Relaxed structures: amorphous SiO2/HfO2 with an oxide layer of 75% Pm and 25% Sr

Each slab has the added oxide between SiO2 below and HfO2 above. Learned potentials melted, quenched and relaxed it. DFT then relaxed only its middle, for up to 12 steps.

A slab (Hf24O107Pm6Si24Sr2), relaxed in r2SCAN:
163
Lattice="10.5 0 0 0 10.5 0 0 0 29" pbc="T T F"
O 1.267 0.123 5.079
O 0.49 7.967 5.184
O 6.557 0.323 5.274
O 2.345 2.781 5.251
O 9.202 10.196 5.32
O 3.813 0.568 5.391
O 9.549 5.747 5.572
Si 2.338 1.19 5.709
O 1.743 5.409 5.737
O 5.148 8.707 5.68
Si 0.176 9.542 5.652
O 7.135 4.186 5.897
Si 5.132 10.328 5.937
O 4.388 4.452 5.965
Si 0.481 6.482 5.97
O 7.004 6.656 5.993
Si 2.765 4.144 6.106
Si 7.849 10.387 6.205
Si 8.097 5.47 6.273
Si 6.256 7.944 6.612
Si 5.749 4.013 6.788
O 7.51 8.94 6.875
O 1.971 1.234 7.292
O 5.652 2.505 7.342
O 0.181 9.492 7.266
O 7.8 0.941 7.466
O 0.517 6.892 7.544
O 5.297 0.058 7.562
O 2.685 3.723 7.677
O 8.501 5.274 7.848
O 5.387 7.601 7.942
Si 6.307 1.23 8.114
O 5.978 4.854 8.178
Si 0.326 8.301 8.334
Si 2.272 2.344 8.422
Si 7.342 5.179 9.011
O 1.035 3.207 9.264
O 3.578 2.175 9.413
O 1.682 0.837 9.611
Si 5.636 7.39 9.563
O 6.439 1.251 9.694
O 7.065 6.626 9.657
O 10.39 8.492 9.768
O 4.346 6.583 10.099
O 7.668 4.154 10.217
Sr 10.024 0.303 10.44
O 5.839 8.638 10.596
Si 2.826 1.302 10.691
Si 1.45 3.882 10.657
O 2.148 5.354 10.674
Si 3.114 6.593 11.143
O 2.416 8.094 11.075
Si 5.844 1.274 11.227
O 4.284 0.901 11.416
O 2.268 2.727 11.542
O 0.07 4.157 11.482
O 6.174 2.729 11.827
Si 7.114 4.058 11.776
O 1.99 0.199 11.908
O 6.697 0.123 11.993
O 8.139 8.459 11.955
Si 6.594 8.996 12.011
Si 1.863 9.116 12.242
O 9.649 1.606 12.308
O 6.549 5.355 12.451
O 0.266 8.775 12.47
Si 9.898 3.159 12.568
O 3.407 6.394 12.705
O 8.383 3.746 12.838
Si 9.324 8.184 13.059
O 5.847 8.478 13.382
O 9.485 6.665 13.558
O 2.592 8.915 13.668
Sr 1.29 5.459 13.826
Pm 2.377 1.805 13.916
O 0.252 3.271 13.93
Hf 4.119 7.61 14.255
O 9.047 9.186 14.309
O 3.14 3.937 14.641
Pm 7.537 5.356 14.579
O 5.14 5.867 14.743
Pm 9.109 1.481 14.791
O 0.772 0.628 14.9
O 6.938 0.805 14.998
O 3.938 0.942 15.145
Si 4.461 4.519 15.366
O 2.369 6.982 15.366
O 5.703 3.484 15.473
Pm 0.65 9.135 15.522
Pm 7.049 9.121 15.715
O 8.584 3.654 15.886
Hf 5.451 1.512 16.14
O 8.18 7.049 16.19
O 4.646 8.085 16.162
O 9.096 10.486 16.562
O 4.007 4.965 16.905
Hf 3.138 7.085 17.216
O 5.941 10.384 17.355
O 1.84 8.668 17.604
O 6.96 2.146 17.813
O 1.601 2.304 17.788
Hf 8.205 3.759 17.782
O 4.358 2.166 17.95
O 6.87 5.371 17.853
O 1.86 5.545 17.954
Hf 2.946 3.688 18.2
Hf 8.293 6.956 18.159
O 7.704 8.881 18.182
Hf 8.249 0.43 18.273
O 9.437 5.159 18.583
O 9.33 2.293 18.651
O 4.462 7.031 18.841
O 10.07 7.542 18.959
Pm 5.649 9.013 19.174
O 9.979 10.468 19.258
Hf 0.625 1.826 19.398
Hf 0.926 9.036 19.401
Hf 5.717 2.277 19.453
Hf 5.658 5.553 19.468
Hf 0.629 5.75 19.472
O 4.37 3.974 19.674
O 6.818 0.491 19.922
O 1.553 3.787 19.904
O 6.99 3.789 19.908
O 7.005 7.107 19.902
O 1.926 0.279 19.953
O 1.857 7.315 20.035
O 0.566 2.058 21.592
O 5.812 2.063 21.597
O 0.557 5.561 21.596
O 5.809 5.557 21.582
O 0.559 9.052 21.598
O 5.812 9.053 21.59
O 3.09 2.056 21.791
O 8.339 2.06 21.785
O 3.083 5.557 21.784
O 8.337 5.56 21.794
O 3.087 9.055 21.785
O 8.338 9.061 21.798
Hf 1.975 0.306 22.077
Hf 7.226 0.31 22.081
Hf 1.974 3.807 22.075
Hf 7.223 3.81 22.076
Hf 1.969 7.307 22.079
Hf 7.225 7.309 22.076
Hf 4.558 2.057 23.18
Hf 9.809 2.059 23.174
Hf 4.56 5.556 23.167
Hf 9.808 5.559 23.183
Hf 4.558 9.054 23.173
Hf 9.81 9.058 23.184
O 0.603 0.309 23.547
O 5.851 0.306 23.548
O 0.603 3.81 23.547
O 5.852 3.813 23.548
O 5.851 7.303 23.543
O 3.412 0.305 23.604
O 8.663 0.315 23.609
O 3.412 3.808 23.601
O 8.661 3.807 23.604
O 0.602 7.309 23.557
O 3.411 7.307 23.6
O 8.66 7.31 23.609

A slab (Hf24O107Pm6Si24Sr2), relaxed in r2SCAN:
163
Lattice="10.5 0 0 0 10.5 0 0 0 30" pbc="T T F"
O 7.506 3.908 5.462
O 10.264 2.8 5.74
O 5.923 6.235 5.652
Si 8.931 3.667 6.249
Si 6.281 4.722 6.223
O 4.933 3.802 6.295
O 3.517 6.931 6.281
O 5.306 8.948 6.294
O 1.143 0.468 6.37
O 2.437 2.69 6.376
Si 5.055 7.336 6.518
O 4.754 1.205 6.588
O 9.44 5.187 6.558
Si 0.943 2.064 6.655
O 1.452 8.335 6.776
Si 3.985 2.627 6.925
O 1.377 5.684 7.101
Si 2.263 7.018 7.284
Si 4.836 10.209 7.253
Si 1.723 9.815 7.355
O 8.547 2.899 7.631
O 6.855 5.044 7.713
O 3.308 9.922 7.68
Si 10.419 5.594 7.78
O 5.298 7.05 8.105
O 0.447 2.175 8.225
O 3.798 2.827 8.529
O 10.167 6.987 8.556
O 5.816 10.239 8.558
Si 6.586 6.3 8.697
Si 9.658 3 8.81
O 7.691 7.498 8.762
O 1.031 9.946 8.777
O 8.659 10.454 8.753
O 2.628 7.058 8.865
O 10.247 4.505 8.962
Si 7.162 0.204 9.308
Si 9.052 7.332 9.629
Si 10.113 10.061 9.596
Si 3.643 2.887 10.144
O 8.906 2.715 10.16
O 2.063 3.433 10.224
O 6.353 5.925 10.259
O 9.578 8.694 10.282
Si 2.893 7.159 10.482
O 6.881 0.922 10.628
O 8.864 6.13 10.658
O 10.263 0.542 10.853
O 3.724 1.404 10.867
O 4.737 3.786 10.88
O 4.465 7.503 10.891
O 2.004 8.312 11.122
O 2.519 5.729 11.253
Si 1.597 4.4 11.423
Si 5.891 6.966 11.46
Pm 7.195 3.047 11.613
O 7.154 8.035 11.821
O 0.132 4.847 11.913
Si 9.364 5.805 12.166
Si 4.421 1.012 12.322
Si 9.711 0.737 12.36
O 4.627 9.929 12.474
O 2.006 3.417 12.693
O 5.507 2.063 12.835
O 5.67 6.175 12.834
O 9.658 7.3 12.759
O 8.706 1.845 12.878
Si 8.374 8.316 12.937
O 9.021 9.816 12.924
Pm 2.667 9.124 13.02
O 8.196 5.148 13.068
O 0.63 0.931 13.196
Sr 4.195 4.34 13.288
O 3.104 1.151 13.417
Si 1.767 2.064 13.612
O 3.059 7.003 13.874
O 7.817 7.989 14.441
Hf 6.824 6.098 14.575
O 6.071 4.251 14.856
O 1.649 2.653 15.066
Sr 8.496 0.567 15.244
Si 3.599 7.257 15.343
O 5.202 7.054 15.563
O 3.179 8.88 15.62
O 6.31 1.548 16.072
O 8.814 2.82 16.26
O 0.485 0.231 16.352
Hf 6.954 3.383 16.412
O 7.481 5.795 16.446
O 3.01 6.259 16.499
Pm 0.486 2.491 16.929
O 0.487 7.846 16.983
Hf 1.767 9.413 16.988
Pm 8.637 7.57 17.243
Pm 5.275 10.387 17.187
O 8.08 9.877 17.371
O 3.02 0.267 17.947
O 1.857 4.025 18.006
Hf 1.493 6.228 17.967
Pm 4.981 6.196 18.034
O 10.014 5.665 18.14
O 6.131 3.924 18.229
O 6 8.347 18.168
O 2.773 8.129 18.381
O 6.24 1.084 18.812
O 9.811 1.585 18.769
Hf 8.137 0.498 19.034
O 3.014 5.785 19.284
O 8.055 7.201 19.547
O 4.071 2.18 19.715
Hf 2.711 3.792 19.834
Hf 6.012 2.869 19.948
O 0.925 7.047 19.902
Hf 2.874 0.54 19.974
Hf 9.658 6.077 20.057
Hf 6.388 8.311 20.123
O 1.472 2.057 20.151
O 4.844 7.13 20.232
Hf 2.845 7.741 20.331
O 7.945 2.103 20.403
Hf 9.92 2.696 20.433
O 8.582 4.452 20.529
O 1.579 9.607 20.54
O 4.465 9.702 20.522
O 7.932 9.719 20.521
O 4.702 4.33 20.595
O 0.809 4.43 20.58
O 2.889 0.796 22.202
O 6.39 0.8 22.202
O 9.89 0.795 22.203
O 2.888 6.044 22.186
O 6.386 6.048 22.185
O 9.892 6.044 22.189
O 2.889 3.514 22.386
O 6.391 3.519 22.389
O 9.893 3.514 22.384
O 2.888 8.769 22.393
O 6.391 8.773 22.396
O 9.889 8.769 22.393
Hf 1.141 4.631 22.668
Hf 4.639 4.63 22.667
Hf 8.143 4.63 22.665
Hf 1.139 9.883 22.685
Hf 4.639 9.883 22.684
Hf 8.14 9.884 22.686
Hf 2.89 2.046 23.784
Hf 6.391 2.048 23.784
Hf 9.892 2.048 23.783
Hf 2.888 7.29 23.775
Hf 6.389 7.291 23.775
Hf 9.889 7.292 23.776
O 1.142 5.995 24.144
O 4.638 5.993 24.143
O 8.138 5.996 24.139
O 1.143 0.749 24.16
O 4.641 0.749 24.159
O 8.141 0.751 24.161
O 1.14 3.193 24.202
O 4.639 3.191 24.2
O 8.143 3.193 24.199
O 1.137 8.436 24.206
O 4.637 8.435 24.204
O 8.14 8.437 24.208

A slab (Hf24O107Pm6Si24Sr2), relaxed in r2SCAN:
163
Lattice="10.5 0 0 0 10.5 0 0 0 29" pbc="T T F"
O 0.204 5.249 5.115
O 2.096 7.242 5.249
O 9.776 2.42 5.37
O 7.091 1.838 5.516
O 10 7.893 5.471
O 7.37 8.236 5.454
O 4.869 7.239 5.585
O 8.949 10.359 5.58
Si 0.604 6.722 5.736
Si 8.625 1.405 6.002
Si 10.411 3.842 5.952
O 4.255 3.054 6.121
Si 3.409 7.758 6.093
Si 8.78 8.806 6.052
O 3.461 9.398 6.118
Si 6.324 7.329 6.306
Si 5.748 2.313 6.403
O 1.421 3.504 6.535
O 7.015 5.874 6.496
O 5.224 0.851 6.925
O 9.135 4.276 6.865
Si 2.862 2.906 7.042
Si 3.783 0.12 7.149
O 2.651 1.291 7.111
O 6.499 3.457 7.275
Si 7.624 4.631 7.319
O 0.657 6.54 7.353
O 8.755 1.414 7.645
O 3.221 7.095 7.572
O 8.639 8.682 7.701
O 6.136 8.044 7.77
Si 1.826 6.92 8.395
O 3.176 3.6 8.5
O 3.758 9.966 8.61
Si 7.291 8.768 8.66
O 7.843 4.937 8.883
O 1.582 8.409 8.891
O 7.026 10.352 8.908
Si 8.203 1.005 9.111
O 1.998 5.788 9.547
Si 2.587 9.462 9.601
O 7.716 2.383 9.836
Si 2.489 4.231 9.828
O 9.389 0.466 10.075
O 1.52 0.028 10.171
Si 7.838 3.978 10.187
O 7.324 8.186 10.197
O 1.179 3.417 10.346
O 10.232 8.491 10.691
O 3.405 8.694 10.732
O 4.95 6.426 10.801
Si 0.058 10.051 10.777
O 3.722 4.156 10.869
O 9.225 4.378 10.938
O 6.506 4.283 11.078
Si 5.049 4.92 11.406
Si 0.148 3.818 11.573
Si 4.184 7.621 11.611
Si 7.123 8.475 11.799
O 5.496 8.441 12.222
Pm 0.455 7.203 12.306
O 0.944 4.981 12.383
O 7.592 9.905 12.396
O 0.093 10.388 12.369
O 10.118 2.637 12.541
O 2.978 6.915 12.454
O 7.845 7.269 12.656
O 4.906 4.904 13.018
Hf 8.963 1.018 13.092
O 3.415 0.026 13.215
O 7.235 1.913 13.534
Pm 5.473 0.06 13.741
O 2.57 3.305 13.661
Hf 2.955 5.358 13.867
O 9.634 6.035 14.098
Si 8.225 6.884 14.215
O 0.959 8.228 14.251
Pm 1.611 10.426 14.345
Pm 6.366 3.758 14.522
O 9.807 0.999 14.791
O 4.841 2.041 14.811
Si 3.412 2.763 14.929
Sr 0.041 3.477 14.95
O 3.838 6.799 14.958
O 7.181 5.999 15.056
O 8.819 8.137 15.062
O 1.414 5.579 15.298
O 5.568 8.876 15.325
O 3.808 4.24 15.568
Hf 0.174 7.121 15.645
O 2.34 1.854 15.757
Si 4.219 8.121 15.767
O 8.26 3.724 15.891
O 3.008 9.247 15.929
Sr 7.632 8.886 16.988
Hf 7.729 5.376 17.157
O 6.167 4.012 17.43
Pm 2.699 5.339 17.393
O 9.441 6.599 17.351
O 4.088 7.592 17.356
O 6.457 0.326 17.526
O 0.956 3.536 17.471
O 1.315 7.502 17.454
O 1.124 0.093 17.628
Pm 7.636 2.202 17.574
O 6.595 6.929 17.626
Hf 2.27 1.895 17.816
Hf 2.695 9.132 18.01
O 3.667 0.493 18.188
O 3.583 3.281 18.279
O 8.711 4.266 18.56
O 9.355 8.989 18.821
O 9.36 1.716 18.896
Hf 0.012 7.313 19.034
Hf 5.405 0.087 19.183
Hf 10.421 0.091 19.236
Hf 10.417 3.613 19.185
Hf 5.228 3.967 19.233
O 4.036 5.653 19.191
Hf 5.337 7.23 19.156
O 4.07 8.902 19.448
O 0.906 5.467 19.509
O 6.219 2.041 19.601
O 1.296 1.927 19.664
O 1.307 8.894 19.656
O 6.568 8.959 19.661
O 6.52 5.487 19.753
O 0.065 0.213 21.317
O 5.314 0.211 21.318
O 0.065 3.711 21.314
O 5.314 3.712 21.319
O 0.063 7.217 21.316
O 5.314 7.211 21.316
O 2.593 0.216 21.511
O 7.843 0.209 21.516
O 2.593 3.715 21.513
O 7.841 3.708 21.513
O 2.592 7.217 21.508
O 7.842 7.213 21.514
Hf 1.479 1.965 21.799
Hf 6.727 1.959 21.802
Hf 1.478 5.466 21.796
Hf 6.728 5.46 21.801
Hf 1.475 8.966 21.797
Hf 6.728 8.961 21.802
Hf 4.062 0.213 22.902
Hf 9.315 0.21 22.904
Hf 4.064 3.713 22.904
Hf 9.315 3.71 22.9
Hf 4.062 7.214 22.899
Hf 9.315 7.213 22.902
O 0.11 1.964 23.272
O 2.917 1.965 23.328
O 5.359 1.961 23.276
O 8.168 1.962 23.33
O 0.111 5.465 23.27
O 2.918 5.466 23.323
O 5.361 5.465 23.276
O 8.17 5.46 23.325
O 0.106 8.966 23.272
O 2.911 8.965 23.327
O 5.353 8.961 23.27
O 8.163 8.962 23.335

A slab (Hf24O107Pm6Si24Sr2), relaxed in r2SCAN:
163
Lattice="10.5 0 0 0 10.5 0 0 0 29" pbc="T T F"
O 7.592 0.254 5.11
O 5.003 0.852 5.1
O 8.409 8.034 5.115
O 10.147 10.115 5.336
O 2.281 0.068 5.386
O 4.732 4.597 5.55
O 7.334 5.437 5.487
Si 8.635 9.6 5.637
O 6.743 2.852 5.655
Si 6.46 1.243 5.77
O 2.041 4.934 5.823
Si 3.574 0.929 5.898
O 3.147 2.494 5.853
O 9.927 5.965 5.92
Si 8.407 6.592 5.945
Si 6.264 4.363 6.105
Si 3.355 4.049 6.238
Si 0.918 10.482 6.284
Si 0.693 5.272 6.691
O 0.814 1.424 7.007
O 8.428 9.501 7.246
O 3.861 0.274 7.374
O 6.341 0.931 7.362
O 0.218 3.897 7.356
O 7.872 6.981 7.437
O 0.94 9.397 7.488
O 5.873 8.886 7.553
O 6.105 4.55 7.737
O 3.555 4.084 7.864
O 1.153 6.205 7.919
Si 7.405 8.448 7.942
Si 5.293 10.36 8.015
Si 0.314 2.493 8.097
O 9.287 2.164 8.49
Si 4.897 4.13 8.777
Si 0.727 9.385 9.098
O 1.114 2.628 9.499
Si 1.273 6.542 9.497
O 7.493 0.711 9.62
O 4.779 2.661 9.602
O 0.375 7.896 9.639
O 7.443 8.587 9.559
O 5.281 10.18 9.642
O 9.977 10.299 9.595
Si 9.014 1.099 9.651
O 2.051 9.984 9.798
O 5.109 5.157 9.95
O 0.757 5.196 10.235
O 2.681 6.922 10.223
Si 6.779 9.917 10.277
Si 1.256 3.735 10.71
Si 4.023 2.565 11.049
O 2.8 3.644 11.132
O 9.247 1.635 11.157
Si 2.487 10.264 11.347
O 3.443 1.088 11.4
Si 3.224 7.34 11.708
Pm 6.308 5.142 11.803
O 3.417 8.986 11.821
O 7.087 9.884 11.838
O 0.381 3.378 12.028
O 5.055 3.031 12.231
O 8.217 3.888 12.186
O 4.627 6.791 12.206
Si 9.35 2.812 12.323
O 1.193 10.391 12.274
O 7.395 6.994 12.442
O 10.052 7.027 12.696
Pm 9.545 10.25 12.683
O 2.153 6.908 12.85
Pm 5.781 8.588 13.282
Si 8.603 7.12 13.448
O 9.544 1.828 13.606
Si 0.809 6.875 13.745
Si 5.076 3.208 13.923
O 8.422 8.681 14.072
O 5.683 4.717 14.168
O 3.553 3.164 14.516
O 5.977 2.053 14.607
Sr 1.254 2.545 14.635
O 0.933 5.505 14.629
O 0.556 8.156 14.721
O 8.7 6.26 14.8
O 5.314 9.789 15.024
O 6.166 7.151 15.333
O 2.231 0.44 15.368
Sr 3.477 5.632 15.464
O 3.361 8.155 15.642
Pm 4.359 1.176 15.941
Hf 8.822 8.389 16.122
Hf 1.738 9.192 16.12
Pm 7.199 5.136 16.156
Hf 5.184 8.368 16.516
Hf 0.232 5.244 16.634
O 9.127 3.918 16.81
O 10.197 9.541 16.849
O 1.572 3.754 16.857
O 1.599 6.702 17.091
O 9.232 6.744 17.117
O 7.323 9.113 17.176
O 4.498 6.635 17.593
O 4.937 10.149 17.611
O 3.927 2.644 17.949
O 6.914 2.9 17.965
O 2.115 9.757 18
O 7.068 6.232 18.238
O 0.184 2.046 18.632
Hf 8.868 2.972 18.621
Hf 2.033 2.984 18.748
O 0.108 5.205 18.715
Hf 8.963 6.503 19.137
Hf 1.708 6.581 19.088
Hf 6.852 9.929 19.107
Hf 5.432 2.798 19.246
Hf 3.757 9.946 19.216
Pm 0.099 10.139 19.205
Hf 5.438 6.465 19.332
O 0.125 7.773 19.348
O 8.325 0.959 19.502
O 5.43 8.541 19.453
O 2.562 4.725 19.607
O 5.412 0.813 19.715
O 2.686 1.155 19.715
O 8.392 4.571 19.738
O 2.981 8.051 19.741
O 8.154 8.358 19.707
O 5.18 4.623 19.869
O 1.496 2.901 21.305
O 6.744 2.904 21.316
O 1.493 6.405 21.309
O 6.74 6.407 21.322
O 1.491 9.896 21.305
O 6.739 9.9 21.318
O 4.024 2.9 21.506
O 9.271 2.902 21.511
O 4.023 6.401 21.503
O 9.269 6.402 21.51
O 4.02 9.898 21.511
O 9.267 9.898 21.514
Hf 2.911 1.149 21.788
Hf 8.159 1.15 21.8
Hf 2.909 4.65 21.788
Hf 8.157 4.651 21.803
Hf 2.906 8.148 21.791
Hf 8.153 8.15 21.805
Hf 0.249 2.898 22.894
Hf 5.494 2.899 22.9
Hf 0.244 6.399 22.896
Hf 5.488 6.399 22.903
Hf 0.247 9.896 22.895
Hf 5.492 9.898 22.903
O 1.542 1.147 23.259
O 4.347 1.151 23.322
O 6.789 1.152 23.271
O 9.602 1.15 23.323
O 1.542 4.646 23.262
O 6.789 4.647 23.277
O 4.346 4.652 23.32
O 9.601 4.652 23.325
O 4.345 8.146 23.322
O 9.6 8.147 23.327
O 1.542 8.152 23.269
O 6.789 8.154 23.283

A slab (Hf24O107Pm6Si24Sr2), relaxed in r2SCAN:
163
Lattice="10.5 0 0 0 10.5 0 0 0 29" pbc="T T F"
O 1.678 7.81 5.025
O 2.26 10.498 5.257
O 1.025 2.388 5.467
O 1.518 5.007 5.522
O 9.948 6.637 5.49
O 4.038 8.484 5.677
O 7.526 5.428 5.796
Si 1.042 6.544 5.806
Si 2.509 8.99 5.783
Si 2.102 1.363 6.133
O 3.497 2.172 6.122
O 5.747 3.474 6.197
Si 0.705 3.779 6.242
O 9.637 4.157 6.215
O 5.216 6.1 6.157
O 5.687 0.768 6.282
Si 9.001 5.64 6.344
Si 6.244 4.941 6.643
Si 4.978 2.168 6.737
Si 4.938 7.596 6.685
O 6.199 8.6 6.957
O 2.074 9.091 7.335
O 1.365 6.654 7.405
Si 6.011 10.142 7.424
O 1.629 1.094 7.681
O 0.963 3.523 7.844
O 8.922 6.267 7.836
O 7.383 0.137 8.091
O 9.574 1.588 8.141
O 4.189 7.248 8.053
O 6.573 4.87 8.25
Si 1.471 7.997 8.331
O 4.911 2.234 8.38
O 4.709 10.22 8.449
Si 0.591 2.062 8.484
O 10.448 8.305 8.758
Si 8.236 1.189 8.96
Si 9.418 7.104 9.137
O 7.436 2.536 9.297
Si 4.496 1.005 9.418
Si 6.939 4.046 9.582
Si 3.816 7.222 9.615
O 2.292 7.763 9.678
O 3.007 0.921 9.969
O 8.152 7.718 9.98
O 0.781 2.206 10.066
O 3.87 5.68 10.076
O 10.201 6.119 10.2
O 8.708 0.578 10.406
O 8.183 4.579 10.499
O 5.741 3.916 10.645
O 4.689 8.148 10.58
O 5.439 0.992 10.729
Si 1.71 1.142 10.88
O 0.786 10.311 10.962
Si 4.768 5.078 11.296
Si 9.373 5.355 11.375
Si 8.157 7.925 11.615
Si 9.777 10.477 11.566
O 5.759 6.261 11.819
O 9.292 9.005 11.994
Pm 8.261 2.585 12.143
Si 5.186 7.991 12.151
Si 5.364 0.578 12.321
O 2.089 1.746 12.28
O 8.621 6.502 12.28
O 6.803 8.396 12.323
O 10.003 4.282 12.351
O 3.888 4.5 12.458
O 4.696 9.635 12.563
O 9.745 1.077 12.72
O 6.839 0.903 12.874
O 4.481 1.599 13.282
O 4.269 7.416 13.417
Si 2.869 1.608 13.686
Pm 2.6 5.748 13.841
O 7.725 3.395 14.178
Sr 6.49 5.607 14.169
O 2.479 0.311 14.518
O 2.458 2.95 14.489
Pm 6.486 1.643 15.061
Pm 3.638 9.028 15.052
O 1.937 7.49 15.202
Sr 10.091 3.376 15.305
O 4.355 5.173 15.278
O 5.83 9.789 15.29
O 1.539 4.808 15.778
O 7.923 6.753 15.829
O 8.335 0.829 16.149
Hf 3.298 3.782 16.141
O 4.607 2.166 16.22
Pm 7.606 9.062 16.165
Pm 1.409 6.62 17.169
O 3.57 7.926 17.52
O 9.854 5.091 17.59
O 10.152 2.474 17.733
Hf 8.204 6.229 17.708
O 6.709 2.431 17.822
O 2.729 2.68 17.838
O 3.288 5.21 17.841
O 6.407 5.154 17.847
O 3.044 0.127 17.883
O 6.465 10.464 17.895
O 10.212 10.472 17.978
Hf 8.4 1.239 18.132
Hf 4.81 1.363 18.058
O 6.636 7.749 18.077
O 9.286 7.872 18.153
Hf 4.869 6.532 18.317
Hf 1.289 1.295 18.366
O 1.385 8.026 19.146
Hf 10.059 3.954 19.338
Hf 3.082 9.096 19.269
Hf 6.602 3.808 19.377
Hf 10.209 9.101 19.401
O 4.757 2.764 19.471
Hf 2.931 3.969 19.464
Hf 6.368 9.224 19.459
O 8.396 2.703 19.634
O 4.787 0 19.833
O 1.217 2.663 19.806
O 1.269 5.188 19.812
O 8.281 5.268 19.786
O 4.737 7.939 19.787
O 8.274 10.23 19.773
O 4.783 5.246 19.917
O 1.379 10.453 19.91
O 3.043 4.052 21.53
O 6.545 4.052 21.532
O 10.046 4.054 21.534
O 3.045 9.302 21.519
O 6.542 9.305 21.52
O 10.045 9.308 21.518
O 3.044 1.329 21.714
O 6.544 1.329 21.718
O 10.044 1.333 21.715
O 3.045 6.576 21.725
O 6.545 6.577 21.724
O 10.045 6.579 21.714
Hf 1.294 0.214 22.001
Hf 4.793 0.213 22
Hf 8.294 0.215 22
Hf 1.294 5.462 22.014
Hf 4.794 5.462 22.015
Hf 8.295 5.462 22.016
Hf 3.044 2.795 23.11
Hf 6.544 2.794 23.112
Hf 10.045 2.795 23.114
Hf 10.045 8.049 23.101
Hf 3.045 8.051 23.107
Hf 6.546 8.051 23.106
O 1.294 1.645 23.532
O 4.793 1.646 23.53
O 8.294 1.646 23.534
O 1.296 4.088 23.486
O 4.793 4.088 23.485
O 8.293 4.088 23.488
O 1.29 6.901 23.536
O 4.795 6.901 23.539
O 8.298 6.902 23.536
O 1.293 9.341 23.472
O 4.792 9.342 23.473
O 8.291 9.341 23.469

A slab (Hf24O107Pm6Si24Sr2), relaxed in r2SCAN:
163
Lattice="10.5 0 0 0 10.5 0 0 0 29" pbc="T T F"
O 0.426 2.668 5.006
O 3.056 2.138 5.128
O 5.72 2.302 5.071
O 8.345 2.953 5.159
O 6.562 4.777 5.637
Si 6.883 3.196 5.766
Si 4.426 1.811 5.919
Si 9.728 3.36 5.867
Si 1.737 2.535 5.962
O 10.031 4.957 5.992
O 4.343 6.039 5.961
O 3.531 8.483 6.04
O 1.696 6.511 6.14
O 4.562 0.267 6.296
Si 3.181 6.99 6.541
O 1.871 3.975 6.731
Si 5.746 5.693 6.686
Si 0.891 5.282 6.832
O 1.403 1.349 7.038
O 6.633 6.939 7.174
Si 4.098 9.515 7.162
O 4.299 2.592 7.342
O 6.863 2.815 7.361
O 9.836 2.84 7.421
O 9.449 0.381 7.896
Si 0.095 1.511 7.994
O 5.412 4.876 8.047
O 5.341 8.984 8.051
Si 5.512 3.273 8.161
O 3.284 7.019 8.176
O 7.892 8.933 8.223
O 2.936 9.624 8.314
O 0.522 5.616 8.37
Si 6.588 8.017 8.378
Si 8.524 10.199 8.995
O 7.338 0.681 9.477
O 0.555 1.567 9.499
Si 2.458 7.21 9.575
O 5.555 2.73 9.684
O 0.885 7.759 9.734
O 6.467 7.359 9.816
Si 0.88 5.092 9.912
Si 3.213 9.72 10.001
O 2.398 5.697 10.177
O 9.64 9.957 10.193
Si 6.877 1.939 10.41
O 3.384 8.172 10.456
Si 0.396 0.405 10.598
O 8.006 3.013 10.635
O 1.028 3.671 10.592
O 4.42 0.018 10.703
O 1.847 10.252 10.69
O 10.24 5.791 10.856
Si 10.267 7.441 10.96
O 8.704 7.801 11.058
Sr 3.469 3.567 11.245
Si 7.064 7.651 11.325
O 6.285 1.332 11.778
O 6.472 9.129 11.765
O 0.018 1.16 11.961
Pm 9.611 3.497 12.028
Si 5.475 10.408 12.043
O 6.718 6.436 12.254
O 0.595 7.933 12.259
O 3.894 4.842 13.061
O 4.843 0.039 13.487
Si 10.205 0.842 13.582
O 9.35 4.882 13.708
O 9.811 9.727 13.66
O 9.078 1.945 13.823
Si 0.38 8.448 13.781
O 1.454 5.259 14.226
Pm 5.996 5.59 14.208
O 1.097 1.218 14.271
Si 3.069 4.86 14.489
O 10.109 7.27 14.605
O 1.668 8.922 14.595
Si 10.414 5.618 14.674
O 6.649 3.543 15.108
O 3.334 3.428 15.175
O 6.655 7.447 15.169
O 3.799 6.055 15.349
Pm 5.015 1.804 15.39
Sr 4.621 8.601 15.71
Hf 1.485 0.034 15.845
Pm 8.636 3.116 15.897
Pm 8.231 8.813 15.923
O 6.661 0.059 16.133
O 10.003 5.099 16.123
O 10.013 0.059 16.226
O 3.408 0.289 16.158
O 1.407 1.494 17.764
O 4.971 1.685 17.784
O 8.451 1.706 17.804
Pm 3.204 5.622 17.794
O 1.216 6.918 17.75
O 5.201 7.018 17.784
O 8.386 6.973 17.767
O 1.558 9.562 17.809
O 5.215 4.366 17.895
O 8.327 4.361 17.929
O 1.265 4.278 17.953
O 4.917 9.632 18.045
O 8.386 9.622 18.059
Hf 6.648 0.403 18.218
Hf 10.204 5.652 18.199
Hf 3.258 0.414 18.312
Hf 10.127 0.438 18.288
Hf 6.705 5.732 18.338
Hf 4.951 3.095 19.438
Hf 1.437 8.195 19.383
Hf 1.456 3.024 19.45
Hf 8.416 3.038 19.506
O 3.187 7.171 19.511
Hf 4.939 8.214 19.489
Hf 8.441 8.212 19.53
O 3.208 1.896 19.639
O 6.688 1.899 19.651
O 10.178 1.911 19.678
O 10.153 7.105 19.71
O 6.723 7.087 19.832
O 3.216 4.357 19.862
O 10.117 4.427 19.912
O 6.68 9.646 19.912
O 10.228 9.642 19.865
O 3.147 9.659 19.924
O 6.713 4.43 19.964
O 1.435 3.254 21.594
O 4.937 3.254 21.591
O 8.445 3.252 21.594
O 1.435 8.505 21.583
O 4.936 8.506 21.584
O 8.44 8.501 21.586
O 1.435 0.532 21.778
O 4.939 0.532 21.78
O 8.438 0.529 21.775
O 1.433 5.779 21.786
O 4.934 5.778 21.787
O 8.437 5.778 21.786
Hf 3.183 4.665 22.077
Hf 6.685 4.666 22.078
Hf 10.185 4.661 22.081
Hf 3.185 9.918 22.064
Hf 6.687 9.915 22.067
Hf 10.186 9.911 22.064
Hf 1.435 1.997 23.173
Hf 4.938 2.001 23.173
Hf 8.438 1.994 23.173
Hf 1.434 7.253 23.17
Hf 4.933 7.254 23.17
Hf 8.436 7.251 23.172
O 3.187 3.291 23.548
O 6.685 3.292 23.547
O 3.182 8.545 23.536
O 6.682 8.546 23.542
O 10.186 8.544 23.542
O 6.69 0.85 23.596
O 10.184 0.845 23.594
O 3.186 0.85 23.593
O 10.186 3.289 23.556
O 3.183 6.104 23.601
O 6.685 6.106 23.6
O 10.183 6.102 23.603
